Relaxed structures: P-6m2 WC(11-20) on P-6m2 MoC(11-20)

1 cell of WC(11-20) on 1 of MoC(11-20), with [0001] along [0001]; the film is strained by +0.1% and −0.5% in the plane and +0.2% along its normal. The learned potential PET-MAD placed the film on the substrate, for up to three pairs of terminations. DFT then relaxed up to 6 Å on each side of the interface, with the rest of the substrate held and the rest of the film rigid, and the same atoms of each slab alone.

The interface (16 C, 8 Mo and 8 W atoms), relaxed in r2SCAN+rVV10:
32
Lattice="2.8197 0 0 0 5.0381 0 0 0 35.84" pbc="T T F"
Mo 2.819 2.451 7.115
C 1.409 1.009 7.221
Mo 0 0.021 8.457
C 1.407 3.391 8.461
C 1.408 0.836 9.928
Mo 2.819 2.522 9.922
Mo 0.001 0.002 11.363
C 1.408 3.362 11.371
C 1.41 0.843 12.815
Mo 2.819 2.516 12.816
C 1.409 3.356 14.265
Mo 2.819 5.033 14.265
C 1.41 0.832 15.71
Mo 2.819 2.509 15.713
C 1.409 3.346 17.169
Mo 0 5.027 17.16
C 1.409 0.835 18.621
W 2.819 2.508 18.61
C 1.409 3.348 20.066
W 2.819 5.028 20.064
C 1.409 0.83 21.519
W 2.819 2.509 21.52
C 1.409 3.353 22.976
W 2.819 5.028 22.972
C 1.407 0.83 24.422
W 0.001 2.513 24.427
W 0.001 0.005 25.874
C 1.409 3.35 25.873
C 1.41 0.847 27.346
W 0.002 2.52 27.378
C 1.411 3.475 28.64
W 0.002 4.937 28.677

The slab of P-6m2 MoC(11-20) alone (8 C and 8 Mo atoms), relaxed in r2SCAN+rVV10:
16
Lattice="2.8197 0 0 0 5.0381 0 0 0 23.04" pbc="T T F"
Mo 2.819 2.451 6.535
C 1.409 1.009 6.641
Mo 0 0.021 7.877
C 1.407 3.391 7.881
C 1.408 0.836 9.348
Mo 2.819 2.522 9.343
Mo 0.001 0.002 10.783
C 1.408 3.362 10.791
C 1.41 0.847 12.234
Mo 2.819 2.521 12.241
Mo 0 0.007 13.684
C 1.41 3.364 13.684
C 1.41 0.861 15.135
Mo 0 2.529 15.135
C 1.41 3.51 16.413
Mo 0 4.964 16.49

The strained slab of P-6m2 WC(11-20) alone (8 C and 8 W atoms), relaxed in r2SCAN+rVV10:
16
Lattice="2.8197 0 0 0 5.0381 0 0 0 23.04" pbc="T T F"
W 2.819 2.453 6.541
C 1.409 0.99 6.587
W 2.819 0.024 7.88
C 1.409 3.395 7.888
C 1.409 0.86 9.349
W 2.819 2.545 9.355
W 2.819 0.018 10.797
C 1.409 3.382 10.807
C 1.407 0.857 12.249
W 0.001 2.54 12.254
W 0.001 0.032 13.701
C 1.409 3.377 13.7
C 1.41 0.874 15.173
W 0.001 2.547 15.205
C 1.411 3.502 16.468
W 0.002 4.964 16.504
